Relaxed structures: F-43m BeTe(111)B on Pnma BaCu2S2(101)

8 cells of BeTe(111)B on 2 of BaCu2S2(101), with [10-1] along [010]; the film is strained by +0.3% and −0.1% in the plane and +0.0% along its normal. The learned potential PET-MAD placed the film on the substrate, for up to three pairs of terminations. DFT then relaxed up to 6 Å on each side of the interface, with the rest of the substrate held and the rest of the film rigid, and the same atoms of each slab alone.

The interface (32 Ba, 56 Be, 64 Cu, 64 S and 56 Te atoms), relaxed in r2SCAN+rVV10:
272
Lattice="8.0061 0 0 0 13.818 0 0 0 64" pbc="T T F"
S 1.002 4.629 7.252
S 5.005 4.629 7.252
Cu 3 5.043 7.994
Cu 7.003 5.043 7.994
Ba 0.996 7.676 8.111
Ba 4.999 7.676 8.111
S 3 9.978 8.814
S 7.003 9.978 8.814
Cu 0.999 11.104 8.96
Cu 5.002 11.104 8.96
S 1.002 13.327 9.663
S 5.005 13.327 9.663
S 3.004 6.244 10.098
S 7.007 6.244 10.098
Cu 3.002 0.431 10.219
Cu 7.005 0.431 10.219
Ba 1 3.598 10.288
Ba 5.004 3.598 10.288
Cu 2.993 8.517 10.71
Cu 6.996 8.517 10.71
Cu 0.999 6.721 11.293
Cu 5.002 6.721 11.293
Ba 3 11.479 11.606
Ba 7.004 11.479 11.606
Cu 0.998 0.459 11.871
Cu 5.001 0.459 11.871
S 0.999 8.999 12.015
S 5.003 8.999 12.015
S 3.004 1.889 12.123
S 7.007 1.889 12.123
S 1.001 5.161 13.036
S 5.004 5.161 13.036
Cu 3.002 3.983 13.237
Cu 7.005 3.983 13.237
S 1.001 12.694 13.592
S 5.004 12.694 13.592
Ba 3.002 7.343 13.959
Ba 7.005 7.343 13.959
Cu 1.001 10.211 14.002
Cu 5.004 10.211 14.002
Ba 1.001 1.681 14.828
Ba 5.004 1.681 14.828
Cu 3.002 12.631 14.784
Cu 7.005 12.631 14.784
S 3.002 10.148 15.194
S 7.005 10.148 15.194
Cu 1.001 5.041 15.55
Cu 5.004 5.041 15.55
S 3.002 3.864 15.75
S 7.005 3.864 15.75
S 1.001 7.194 16.542
S 5.004 7.194 16.542
S 3.002 0.048 16.808
S 7.005 0.048 16.808
Cu 3.002 8.529 16.961
Cu 7.005 8.529 16.961
Ba 1.001 11.317 17.255
Ba 5.004 11.317 17.255
Cu 3.002 2.296 17.563
Cu 7.005 2.296 17.563
Cu 1.001 0.618 18.086
Cu 5.004 0.618 18.086
Ba 3.002 5.415 18.394
Ba 7.005 5.415 18.394
Cu 1.001 8.203 18.688
Cu 5.004 8.203 18.688
S 1.001 2.866 18.841
S 5.004 2.866 18.841
S 3.002 9.539 19.107
S 7.005 9.539 19.107
S 1.001 12.869 19.899
S 5.004 12.869 19.899
Cu 3.002 11.691 20.099
Cu 7.005 11.691 20.099
S 1.001 6.584 20.455
S 5.004 6.584 20.455
Ba 3.002 1.233 20.821
Ba 7.005 1.233 20.821
Cu 1.001 4.101 20.865
Cu 5.004 4.101 20.865
Cu 3.002 6.521 21.647
Cu 7.005 6.521 21.647
Ba 1.001 9.389 21.69
Ba 5.004 9.389 21.69
S 3.002 4.038 22.057
S 7.005 4.038 22.057
Cu 1.001 12.749 22.412
Cu 5.004 12.749 22.412
S 3.002 11.572 22.613
S 7.005 11.572 22.613
S 1.001 1.084 23.405
S 5.004 1.084 23.405
S 3.002 7.756 23.671
S 7.005 7.756 23.671
Cu 3.002 2.419 23.823
Cu 7.005 2.419 23.823
Ba 1.001 5.207 24.118
Ba 5.004 5.207 24.118
Cu 3.002 10.004 24.425
Cu 7.005 10.004 24.425
Cu 1.001 8.326 24.949
Cu 5.004 8.326 24.949
Ba 3.002 13.123 25.256
Ba 7.005 13.123 25.256
Cu 1.001 2.093 25.551
Cu 5.004 2.093 25.551
S 1.001 10.574 25.703
S 5.004 10.574 25.703
S 3.002 3.429 25.969
S 7.005 3.429 25.969
S 1.001 6.759 26.762
S 5.004 6.759 26.762
Cu 3.002 5.581 26.962
Cu 7.005 5.581 26.962
S 1.001 0.474 27.317
S 5.004 0.474 27.317
Ba 3.002 8.941 27.684
Ba 7.005 8.941 27.684
Cu 1.001 11.809 27.727
Cu 5.004 11.809 27.727
Cu 3.002 0.411 28.51
Cu 7.005 0.411 28.51
Ba 1.001 3.279 28.553
Ba 5.004 3.279 28.553
S 3.002 11.746 28.92
S 7.005 11.746 28.92
Cu 1.001 6.639 29.275
Cu 5.004 6.639 29.275
S 7.006 5.428 29.45
S 2.992 5.463 29.509
S 1.066 8.79 30.237
S 5.058 8.794 30.235
S 2.925 1.58 30.582
S 6.943 1.581 30.587
Cu 3.038 10.049 30.693
Cu 7.057 10.08 30.669
Ba 1.017 12.77 31.036
Ba 4.986 12.774 31.047
Cu 6.94 3.901 31.233
Cu 2.884 3.925 31.265
Cu 4.909 2.3 31.504
Cu 0.899 2.098 31.808
Ba 7.198 7.066 31.972
Ba 3.309 7.097 32.147
S 4.9 4.33 32.542
S 0.924 4.447 32.64
S 7.026 11.108 32.813
S 3.044 11.005 32.939
Cu 0.953 10.092 33.227
Cu 5.08 10.043 33.346
S 0.848 0.555 33.675
Cu 6.933 13.187 33.795
S 4.805 0.344 33.891
S 1.235 8 34.162
S 5.608 8.06 34.259
Cu 2.711 13.033 34.288
Ba 2.793 2.753 34.407
Ba 6.766 2.798 34.391
Cu 1.236 5.703 34.558
Cu 3.089 9.406 34.701
Be 7.431 8.544 34.929
Be 4.507 13.735 35.822
Te 2.245 12.526 36.934
Te 2.118 5.531 36.983
Te 6.155 5.512 36.961
Te 6.218 12.468 37.041
Te 3.963 9.057 37.098
Te 0.291 2.138 37.25
Te 7.964 9.066 37.221
Te 4.323 2.063 37.314
Be 4.153 6.714 37.809
Be 0.072 6.676 37.918
Be 2.065 10.189 37.942
Be 0.226 13.665 37.916
Be 2.222 3.303 38.027
Be 5.949 10.17 37.966
Be 6.332 3.356 38.058
Be 4.203 13.534 38.105
Te 4.139 6.722 40.328
Te 2.168 3.287 40.435
Te 0.141 6.719 40.378
Te 2.115 10.21 40.392
Te 6.111 10.199 40.407
Te 0.157 13.625 40.375
Te 6.161 3.282 40.454
Te 4.148 13.625 40.467
Be 2.142 0.974 41.215
Be 6.146 0.974 41.215
Be 0.141 4.428 41.215
Be 4.144 4.428 41.215
Be 2.142 7.883 41.215
Be 6.146 7.883 41.215
Be 0.141 11.337 41.215
Be 4.144 11.337 41.215
Te 2.142 0.974 43.661
Te 6.146 0.974 43.661
Te 0.141 4.428 43.661
Te 4.144 4.428 43.661
Te 2.142 7.883 43.661
Te 6.146 7.883 43.661
Te 0.141 11.337 43.661
Te 4.144 11.337 43.661
Be 0.141 2.125 44.476
Be 4.144 2.125 44.476
Be 2.142 5.58 44.476
Be 6.146 5.58 44.476
Be 0.141 9.034 44.476
Be 4.144 9.034 44.476
Be 2.142 12.489 44.476
Be 6.146 12.489 44.476
Te 0.141 2.125 46.921
Te 4.144 2.125 46.921
Te 2.142 5.58 46.921
Te 6.146 5.58 46.921
Te 0.141 9.034 46.921
Te 4.144 9.034 46.921
Te 2.142 12.489 46.921
Te 6.146 12.489 46.921
Be 2.142 3.277 47.736
Be 6.146 3.277 47.736
Be 0.141 6.731 47.736
Be 4.144 6.731 47.736
Be 2.142 10.186 47.736
Be 6.146 10.186 47.736
Be 0.141 13.64 47.736
Be 4.144 13.64 47.736
Te 2.142 3.277 50.182
Te 6.146 3.277 50.182
Te 0.141 6.731 50.182
Te 4.144 6.731 50.182
Te 2.142 10.186 50.182
Te 6.146 10.186 50.182
Te 0.141 13.64 50.182
Te 4.144 13.64 50.182
Be 2.142 0.974 50.997
Be 6.146 0.974 50.997
Be 0.141 4.428 50.997
Be 4.144 4.428 50.997
Be 2.142 7.883 50.997
Be 6.146 7.883 50.997
Be 0.141 11.337 50.997
Be 4.144 11.337 50.997
Te 2.143 0.985 53.425
Te 6.147 0.975 53.431
Te 0.15 4.424 53.425
Te 4.136 4.425 53.425
Te 2.144 7.884 53.431
Te 6.146 7.894 53.425
Te 0.133 11.334 53.425
Te 4.153 11.333 53.425
Be 6.146 5.58 54.183
Be 2.143 12.489 54.183
Be 0.137 2.124 54.284
Be 4.147 2.124 54.283
Be 2.142 5.583 54.286
Be 0.144 9.033 54.283
Be 4.14 9.033 54.284
Be 6.144 12.492 54.286
Te 0.254 2.191 56.742
Te 4.025 2.194 56.743
Te 2.139 5.447 56.744
Te 6.145 5.578 56.683
Te 0.022 9.103 56.743
Te 4.257 9.1 56.742
Te 6.143 12.356 56.744
Te 2.142 12.487 56.683
Be 6.141 3.14 56.793
Be 0.253 6.797 56.796
Be 4.027 6.794 56.794
Be 2.138 10.049 56.793
Be 0.024 13.703 56.794
Be 4.256 13.706 56.796

The strained slab of F-43m BeTe(111)B alone (56 Be and 56 Te atoms), relaxed in r2SCAN+rVV10:
112
Lattice="8.0061 0 0 0 13.818 0 0 0 33.6" pbc="T T F"
Te 0.145 2.092 6.877
Te 4.148 2.116 6.923
Te 2.16 5.608 6.928
Te 6.135 5.607 6.928
Te 0.145 8.998 6.877
Te 4.148 9.022 6.92
Te 2.16 12.514 6.931
Te 6.135 12.514 6.931
Be 0.145 4.408 7.128
Be 0.145 11.314 7.134
Be 2.218 3.22 7.89
Be 6.077 3.22 7.89
Be 0.144 6.735 7.947
Be 2.219 10.125 7.889
Be 6.077 10.125 7.889
Be 0.144 13.645 7.947
Be 4.148 6.864 7.978
Be 4.149 13.774 7.979
Te 2.146 3.275 10.336
Te 6.147 3.275 10.336
Te 2.146 10.184 10.335
Te 6.147 10.184 10.335
Te 0.143 6.739 10.357
Te 4.146 6.728 10.367
Te 0.143 13.649 10.356
Te 4.146 13.638 10.367
Be 2.145 0.973 11.159
Be 6.148 0.973 11.159
Be 0.143 4.427 11.159
Be 4.146 4.427 11.159
Be 2.145 7.882 11.159
Be 6.148 7.882 11.159
Be 0.143 11.336 11.159
Be 4.146 11.336 11.159
Te 2.145 0.973 13.605
Te 6.148 0.973 13.605
Te 0.143 4.427 13.605
Te 4.146 4.427 13.605
Te 2.145 7.882 13.605
Te 6.148 7.882 13.605
Te 0.143 11.336 13.605
Te 4.146 11.336 13.605
Be 0.143 2.124 14.42
Be 4.146 2.124 14.42
Be 2.145 5.579 14.42
Be 6.148 5.579 14.42
Be 0.143 9.034 14.42
Be 4.146 9.034 14.42
Be 2.145 12.488 14.42
Be 6.148 12.488 14.42
Te 0.143 2.124 16.865
Te 4.146 2.124 16.865
Te 2.145 5.579 16.865
Te 6.148 5.579 16.865
Te 0.143 9.034 16.865
Te 4.146 9.034 16.865
Te 2.145 12.488 16.865
Te 6.148 12.488 16.865
Be 2.145 3.276 17.68
Be 6.148 3.276 17.68
Be 0.143 6.73 17.68
Be 4.146 6.73 17.68
Be 2.145 10.185 17.68
Be 6.148 10.185 17.68
Be 0.143 13.639 17.68
Be 4.146 13.639 17.68
Te 2.145 3.276 20.126
Te 6.148 3.276 20.126
Te 0.143 6.73 20.126
Te 4.146 6.73 20.126
Te 2.145 10.185 20.126
Te 6.148 10.185 20.126
Te 0.143 13.639 20.126
Te 4.146 13.639 20.126
Be 2.145 0.973 20.941
Be 6.148 0.973 20.941
Be 0.143 4.427 20.941
Be 4.146 4.427 20.941
Be 2.145 7.882 20.941
Be 6.148 7.882 20.941
Be 0.143 11.336 20.941
Be 4.146 11.336 20.941
Te 2.146 0.984 23.369
Te 6.149 0.974 23.375
Te 0.153 4.424 23.369
Te 4.138 4.424 23.369
Te 2.146 7.883 23.375
Te 6.149 7.893 23.369
Te 0.136 11.333 23.369
Te 4.156 11.333 23.369
Be 6.148 5.579 24.127
Be 2.145 12.488 24.127
Be 0.139 2.123 24.227
Be 4.149 2.123 24.227
Be 2.144 5.583 24.229
Be 0.146 9.032 24.227
Be 4.142 9.032 24.227
Be 6.147 12.492 24.229
Te 6.148 5.577 26.627
Te 2.145 12.486 26.627
Te 0.257 2.19 26.686
Te 4.027 2.193 26.687
Be 6.144 3.139 26.737
Te 2.142 5.447 26.688
Be 0.255 6.796 26.739
Be 4.03 6.793 26.738
Te 0.024 9.102 26.687
Te 4.26 9.099 26.686
Be 2.141 10.048 26.737
Te 6.145 12.355 26.688
Be 0.027 13.702 26.738
Be 4.258 13.705 26.739

The interface (32 Ba, 56 Be, 64 Cu, 64 S and 56 Te atoms), relaxed in r2SCAN+rVV10:
272
Lattice="8.0061 0 0 0 13.818 0 0 0 64" pbc="T T F"
S 1.01 13.591 7.448
S 5.013 13.591 7.448
S 3.001 6.069 7.786
S 7.004 6.069 7.786
Cu 3.011 0.645 8.002
Cu 7.014 0.645 8.002
Ba 0.999 3.64 8.168
Ba 5.002 3.64 8.168
Cu 2.996 8.12 8.747
Cu 6.999 8.12 8.747
Cu 0.996 6.596 8.928
Cu 4.998 6.596 8.928
Ba 3.001 11.534 9.167
Ba 7.004 11.534 9.167
S 1.002 9.062 9.568
S 5.005 9.062 9.568
Cu 1.006 0.478 9.655
Cu 5.009 0.478 9.655
S 3.002 1.936 9.981
S 7.005 1.936 9.981
S 0.999 5.166 10.826
S 5.002 5.166 10.826
Cu 2.999 4.002 10.992
Cu 7.003 4.002 10.992
S 1.001 12.665 11.305
S 5.004 12.665 11.305
Ba 2.999 7.3 11.733
Ba 7.002 7.3 11.733
Cu 1 10.149 11.673
Cu 5.003 10.149 11.673
Cu 3.002 12.631 12.509
Cu 7.005 12.631 12.509
Ba 1.001 1.681 12.552
Ba 5.004 1.681 12.552
S 3.002 10.148 12.919
S 7.005 10.148 12.919
Cu 1.001 5.041 13.274
Cu 5.004 5.041 13.274
S 3.002 3.864 13.475
S 7.005 3.864 13.475
S 1.001 7.194 14.267
S 5.004 7.194 14.267
S 3.002 0.048 14.533
S 7.005 0.048 14.533
Cu 3.002 8.529 14.685
Cu 7.005 8.529 14.685
Ba 1.001 11.317 14.98
Ba 5.004 11.317 14.98
Cu 3.002 2.296 15.287
Cu 7.005 2.296 15.287
Cu 1.001 0.618 15.811
Cu 5.004 0.618 15.811
Ba 3.002 5.415 16.118
Ba 7.005 5.415 16.118
Cu 1.001 8.203 16.413
Cu 5.004 8.203 16.413
S 1.001 2.866 16.566
S 5.004 2.866 16.566
S 3.002 9.539 16.831
S 7.005 9.539 16.831
S 1.001 12.869 17.624
S 5.004 12.869 17.624
Cu 3.002 11.691 17.824
Cu 7.005 11.691 17.824
S 1.001 6.584 18.179
S 5.004 6.584 18.179
Ba 3.002 1.233 18.546
Ba 7.005 1.233 18.546
Cu 1.001 4.101 18.589
Cu 5.004 4.101 18.589
Cu 3.002 6.521 19.372
Cu 7.005 6.521 19.372
Ba 1.001 9.389 19.415
Ba 5.004 9.389 19.415
S 3.002 4.038 19.782
S 7.005 4.038 19.782
Cu 1.001 12.749 20.137
Cu 5.004 12.749 20.137
S 3.002 11.572 20.337
S 7.005 11.572 20.337
S 1.001 1.084 21.13
S 5.004 1.084 21.13
S 3.002 7.756 21.395
S 7.005 7.756 21.395
Cu 3.002 2.419 21.548
Cu 7.005 2.419 21.548
Ba 1.001 5.207 21.843
Ba 5.004 5.207 21.843
Cu 3.002 10.004 22.15
Cu 7.005 10.004 22.15
Cu 1.001 8.326 22.674
Cu 5.004 8.326 22.674
Ba 3.002 13.123 22.981
Ba 7.005 13.123 22.981
Cu 1.001 2.093 23.276
Cu 5.004 2.093 23.276
S 1.001 10.574 23.428
S 5.004 10.574 23.428
S 3.002 3.429 23.694
S 7.005 3.429 23.694
S 1.001 6.759 24.486
S 5.004 6.759 24.486
Cu 3.002 5.581 24.687
Cu 7.005 5.581 24.687
S 1.001 0.474 25.042
S 5.004 0.474 25.042
Ba 3.002 8.941 25.409
Ba 7.005 8.941 25.409
Cu 1.001 11.809 25.452
Cu 5.004 11.809 25.452
Cu 3.002 0.411 26.234
Cu 7.005 0.411 26.234
Ba 1.001 3.279 26.278
Ba 5.004 3.279 26.278
S 3.002 11.746 26.644
S 7.005 11.746 26.644
Cu 1.001 6.639 27
Cu 5.004 6.639 27
S 3.002 5.462 27.2
S 7.005 5.462 27.2
S 1.001 8.792 27.992
S 5.004 8.792 27.992
S 3.002 1.646 28.258
S 7.005 1.646 28.258
Cu 3.002 10.127 28.411
Cu 7.005 10.127 28.411
Ba 1.001 12.915 28.705
Ba 5.004 12.915 28.705
Cu 3.002 3.936 29.038
Cu 7.005 3.94 29.048
Cu 0.996 2.31 29.463
Cu 5.008 2.31 29.462
Ba 3.003 7.109 29.798
Ba 7.006 7.123 29.791
S 0.99 4.481 30.383
S 5.015 4.48 30.384
S 7.008 11.082 30.513
S 3.004 11.15 30.555
Cu 1.022 10.089 30.75
Cu 4.988 10.095 30.757
S 0.999 0.729 31.254
S 5.01 0.729 31.254
Cu 3.002 13.279 31.424
Cu 6.998 13.109 31.576
S 1.036 8.222 32.099
S 4.971 8.225 32.101
Ba 7.007 2.728 32.346
Ba 3.003 2.789 32.293
Cu 1.109 5.501 32.544
Cu 4.896 5.498 32.547
Cu 3.005 7.363 32.924
Cu 7.006 7.632 32.865
Cu 0.956 13.441 33.195
Cu 5.029 13.439 33.196
S 7.005 5.477 33.562
S 3.002 5.34 33.8
S 2.993 12.84 33.935
S 6.997 12.739 33.953
Ba 0.976 10.418 34.172
Ba 5.011 10.418 34.177
Be 7.002 5.649 35.499
Be 2.996 13.492 35.826
Te 7 2.104 36.699
Te 2.997 2.042 36.791
Te 2.996 9.051 36.824
Te 0.944 5.532 36.943
Te 5.051 5.532 36.942
Te 7 9.034 36.882
Te 1.022 12.511 37.086
Te 4.97 12.511 37.087
Be 0.917 3.171 37.713
Be 5.076 3.171 37.713
Be 2.998 6.77 37.655
Be 1.027 10.163 37.821
Be 4.966 10.163 37.821
Be 7 13.765 37.764
Be 7 6.71 37.901
Be 2.996 13.675 38.038
Te 0.996 3.241 40.187
Te 4.997 3.241 40.187
Te 2.997 6.712 40.155
Te 0.997 10.157 40.241
Te 4.996 10.156 40.241
Te 7 13.636 40.221
Te 7 6.728 40.287
Te 2.997 13.633 40.363
Be 0.995 0.953 41.046
Be 4.998 0.953 41.046
Be 2.997 4.407 41.046
Be 7 4.407 41.046
Be 0.995 7.862 41.046
Be 4.998 7.862 41.046
Be 2.997 11.317 41.046
Be 7 11.317 41.046
Te 0.995 0.953 43.491
Te 4.998 0.953 43.491
Te 2.997 4.407 43.491
Te 7 4.407 43.491
Te 0.995 7.862 43.491
Te 4.998 7.862 43.491
Te 2.997 11.317 43.491
Te 7 11.317 43.491
Be 2.997 2.104 44.306
Be 7 2.104 44.306
Be 0.995 5.559 44.306
Be 4.998 5.559 44.306
Be 2.997 9.013 44.306
Be 7 9.013 44.306
Be 0.995 12.468 44.306
Be 4.998 12.468 44.306
Te 2.997 2.104 46.752
Te 7 2.104 46.752
Te 0.995 5.559 46.752
Te 4.998 5.559 46.752
Te 2.997 9.013 46.752
Te 7 9.013 46.752
Te 0.995 12.468 46.752
Te 4.998 12.468 46.752
Be 0.995 3.256 47.567
Be 4.998 3.256 47.567
Be 2.997 6.71 47.567
Be 7 6.71 47.567
Be 0.995 10.165 47.567
Be 4.998 10.165 47.567
Be 2.997 13.62 47.567
Be 7 13.62 47.567
Te 0.995 3.256 50.012
Te 4.998 3.256 50.012
Te 2.997 6.71 50.012
Te 7 6.71 50.012
Te 0.995 10.165 50.012
Te 4.998 10.165 50.012
Te 2.997 13.62 50.012
Te 7 13.62 50.012
Be 0.995 0.953 50.827
Be 4.998 0.953 50.827
Be 2.997 4.407 50.827
Be 7 4.407 50.827
Be 0.995 7.862 50.827
Be 4.998 7.862 50.827
Be 2.997 11.317 50.827
Be 7 11.317 50.827
Te 0.996 0.964 53.256
Te 5 0.954 53.261
Te 2.989 4.404 53.255
Te 7.009 4.404 53.255
Te 0.996 7.863 53.261
Te 4.999 7.873 53.256
Te 3.006 11.313 53.255
Te 6.992 11.313 53.255
Be 4.998 5.559 54.013
Be 0.995 12.469 54.013
Be 3 2.103 54.114
Be 6.996 2.103 54.114
Be 0.994 5.563 54.116
Be 2.993 9.012 54.114
Be 7.003 9.012 54.114
Be 4.997 12.472 54.116
Te 4.998 5.557 56.513
Te 0.995 12.466 56.513
Te 2.877 2.173 56.573
Te 7.113 2.17 56.573
Be 4.994 3.119 56.623
Te 0.992 5.426 56.574
Be 2.88 6.773 56.624
Be 7.112 6.776 56.626
Te 3.11 9.079 56.573
Te 6.88 9.082 56.573
Be 0.991 10.028 56.623
Te 4.995 12.335 56.574
Be 3.108 13.685 56.626
Be 6.883 13.682 56.624

The interface (32 Ba, 56 Be, 64 Cu, 64 S and 56 Te atoms), relaxed in r2SCAN+rVV10:
272
Lattice="8.0061 0 0 0 13.818 0 0 0 64" pbc="T T F"
S 0.993 11.315 7.559
S 4.996 11.315 7.559
S 1.007 5.126 8.028
S 5.01 5.126 8.028
Cu 2.992 10.472 8.185
Cu 6.995 10.472 8.185
Ba 2.998 13.487 8.569
Ba 7.001 13.487 8.569
Cu 0.998 3.072 8.853
Cu 5.001 3.072 8.853
Cu 3.007 5.098 9.104
Cu 7.01 5.098 9.104
Ba 0.999 7.767 9.387
Ba 5.002 7.767 9.387
S 2.999 2.381 9.752
S 7.003 2.381 9.752
Cu 0.998 11.154 10.039
Cu 5.001 11.154 10.039
S 3.003 9.895 10.401
S 7.006 9.895 10.401
S 1.002 13.27 11.097
S 5.005 13.27 11.097
S 3.005 6.178 11.343
S 7.008 6.178 11.343
Cu 3.003 0.844 11.524
Cu 7.006 0.844 11.524
Ba 0.999 3.646 11.842
Ba 5.002 3.646 11.842
Cu 2.997 8.368 12.21
Cu 7 8.368 12.21
Cu 0.998 6.708 12.654
Cu 5.001 6.708 12.654
Ba 3.002 11.525 12.961
Ba 7.005 11.525 12.961
Cu 1.001 0.495 13.255
Cu 5.004 0.495 13.255
S 1.001 8.976 13.408
S 5.004 8.976 13.408
S 3.002 1.831 13.674
S 7.005 1.831 13.674
S 1.001 5.161 14.466
S 5.004 5.161 14.466
Cu 3.002 3.983 14.666
Cu 7.005 3.983 14.666
S 1.001 12.694 15.022
S 5.004 12.694 15.022
Ba 3.002 7.343 15.388
Ba 7.005 7.343 15.388
Cu 1.001 10.211 15.432
Cu 5.004 10.211 15.432
Cu 3.002 12.631 16.214
Cu 7.005 12.631 16.214
Ba 1.001 1.681 16.257
Ba 5.004 1.681 16.257
S 3.002 10.148 16.624
S 7.005 10.148 16.624
Cu 1.001 5.041 16.979
Cu 5.004 5.041 16.979
S 3.002 3.864 17.18
S 7.005 3.864 17.18
S 1.001 7.194 17.972
S 5.004 7.194 17.972
S 3.002 0.048 18.238
S 7.005 0.048 18.238
Cu 3.002 8.529 18.39
Cu 7.005 8.529 18.39
Ba 1.001 11.317 18.685
Ba 5.004 11.317 18.685
Cu 3.002 2.296 18.993
Cu 7.005 2.296 18.993
Cu 1.001 0.618 19.516
Cu 5.004 0.618 19.516
Ba 3.002 5.415 19.823
Ba 7.005 5.415 19.823
Cu 1.001 8.203 20.118
Cu 5.004 8.203 20.118
S 1.001 2.866 20.27
S 5.004 2.866 20.27
S 3.002 9.539 20.536
S 7.005 9.539 20.536
S 1.001 12.869 21.329
S 5.004 12.869 21.329
Cu 3.002 11.691 21.529
Cu 7.005 11.691 21.529
S 1.001 6.584 21.884
S 5.004 6.584 21.884
Ba 3.002 1.233 22.251
Ba 7.005 1.233 22.251
Cu 1.001 4.101 22.294
Cu 5.004 4.101 22.294
Cu 3.002 6.521 23.077
Cu 7.005 6.521 23.077
Ba 1.001 9.389 23.12
Ba 5.004 9.389 23.12
S 3.002 4.038 23.487
S 7.005 4.038 23.487
Cu 1.001 12.749 23.842
Cu 5.004 12.749 23.842
S 3.002 11.572 24.043
S 7.005 11.572 24.043
S 1.001 1.084 24.835
S 5.004 1.084 24.835
S 3.002 7.756 25.101
S 7.005 7.756 25.101
Cu 3.002 2.419 25.253
Cu 7.005 2.419 25.253
Ba 1.001 5.207 25.548
Ba 5.004 5.207 25.548
Cu 3.002 10.004 25.855
Cu 7.005 10.004 25.855
Cu 1.001 8.326 26.378
Cu 5.004 8.326 26.378
Ba 3.002 13.123 26.686
Ba 7.005 13.123 26.686
Cu 1.001 2.093 26.981
Cu 5.004 2.093 26.981
S 1.001 10.574 27.133
S 5.004 10.574 27.133
S 3.002 3.429 27.399
S 7.005 3.429 27.399
S 1.001 6.759 28.191
S 5.004 6.759 28.191
Cu 3.002 5.581 28.392
Cu 7.005 5.581 28.392
S 1.001 0.474 28.747
S 5.004 0.474 28.747
Ba 3.02 8.91 29.063
Ba 7.002 8.903 29.069
Cu 4.981 11.833 29.124
Cu 1.04 11.932 29.056
Ba 1.043 3.29 29.92
Cu 2.932 0.376 30.067
Cu 7.074 0.373 30.084
Ba 5.047 3.203 30.194
S 2.989 11.77 30.401
S 7.007 11.811 30.364
Cu 5.04 6.546 30.616
Cu 1.079 6.618 30.684
S 7.084 5.474 30.848
S 3.038 5.418 30.853
Cu 0.91 10.739 31.173
S 5.006 8.6 31.592
S 1.124 8.621 31.854
Cu 6.572 10.172 31.919
Cu 3.213 10.037 31.961
S 2.917 1.512 32.119
S 7.048 1.543 32.319
Ba 4.998 13.023 32.541
Cu 7.079 4.019 32.693
Cu 3.187 3.773 32.799
Cu 1.025 2.495 32.929
Ba 3.162 7.015 33.59
Ba 7.01 7.116 33.581
S 5.09 4.619 33.687
S 1.116 4.661 33.71
S 6.942 10.796 34.01
Ba 1.093 13.208 34.002
Cu 5.731 2.489 34.138
S 3.299 10.788 34.051
Cu 1.116 9.839 34.204
Be 5.131 10.298 34.769
Be 1.168 4.47 35.67
Te 5.286 2.204 36.683
Te 1.2 9.158 36.735
Te 1.238 2.248 36.785
Te 5.199 9.087 36.845
Te 3.171 5.643 36.877
Te 7.245 5.668 36.881
Te 3.215 12.721 36.867
Te 7.241 12.695 36.905
Be 5.228 4.433 37.624
Be 7.209 1.14 37.722
Be 3.301 1.156 37.684
Be 3.125 7.988 37.665
Be 7.296 8.006 37.674
Be 1.233 11.526 37.685
Be 5.216 11.563 37.679
Be 1.214 4.534 37.895
Te 3.24 1.138 40.129
Te 5.23 4.554 40.096
Te 3.221 8.021 40.114
Te 7.236 8.024 40.118
Te 1.233 11.464 40.13
Te 5.231 11.47 40.121
Te 7.236 1.132 40.15
Te 1.226 4.559 40.232
Be 3.231 3.418 40.946
Be 7.234 3.418 40.946
Be 1.23 6.872 40.946
Be 5.233 6.872 40.946
Be 3.231 10.327 40.946
Be 7.234 10.327 40.946
Be 1.23 13.781 40.946
Be 5.233 13.781 40.946
Te 3.231 3.418 43.391
Te 7.234 3.418 43.391
Te 1.23 6.872 43.391
Te 5.233 6.872 43.391
Te 3.231 10.327 43.391
Te 7.234 10.327 43.391
Te 1.23 13.781 43.391
Te 5.233 13.781 43.391
Be 1.23 2.266 44.206
Be 5.233 2.266 44.206
Be 3.231 5.721 44.206
Be 7.234 5.721 44.206
Be 1.23 9.175 44.206
Be 5.233 9.175 44.206
Be 3.231 12.63 44.206
Be 7.234 12.63 44.206
Te 1.23 2.266 46.652
Te 5.233 2.266 46.652
Te 3.231 5.721 46.652
Te 7.234 5.721 46.652
Te 1.23 9.175 46.652
Te 5.233 9.175 46.652
Te 3.231 12.63 46.652
Te 7.234 12.63 46.652
Be 3.231 1.115 47.467
Be 7.234 1.115 47.467
Be 1.23 4.569 47.467
Be 5.233 4.569 47.467
Be 3.231 8.024 47.467
Be 7.234 8.024 47.467
Be 1.23 11.478 47.467
Be 5.233 11.478 47.467
Te 3.231 1.115 49.912
Te 7.234 1.115 49.912
Te 1.23 4.569 49.912
Te 5.233 4.569 49.912
Te 3.231 8.024 49.912
Te 7.234 8.024 49.912
Te 1.23 11.478 49.912
Te 5.233 11.478 49.912
Be 3.231 3.418 50.727
Be 7.234 3.418 50.727
Be 1.23 6.872 50.727
Be 5.233 6.872 50.727
Be 3.231 10.327 50.727
Be 7.234 10.327 50.727
Be 1.23 13.781 50.727
Be 5.233 13.781 50.727
Te 3.232 3.417 53.162
Te 7.235 3.406 53.156
Te 1.239 6.876 53.156
Te 5.225 6.875 53.156
Te 3.232 10.315 53.156
Te 7.235 10.326 53.162
Te 1.222 13.784 53.156
Te 5.242 13.785 53.156
Be 7.234 5.72 53.914
Be 3.231 12.629 53.914
Be 1.232 2.268 54.014
Be 5.229 2.267 54.014
Be 3.23 5.717 54.016
Be 1.226 9.176 54.014
Be 5.236 9.177 54.014
Be 7.233 12.626 54.016
Te 7.234 5.723 56.414
Te 3.231 12.632 56.414
Be 3.227 1.252 56.523
Te 1.11 2.198 56.473
Te 5.346 2.2 56.473
Be 1.341 4.504 56.526
Be 5.116 4.507 56.525
Te 3.228 5.853 56.474
Be 7.23 8.161 56.523
Te 1.343 9.109 56.473
Te 5.113 9.107 56.473
Be 1.113 11.416 56.525
Be 5.344 11.413 56.526
Te 7.231 12.762 56.474
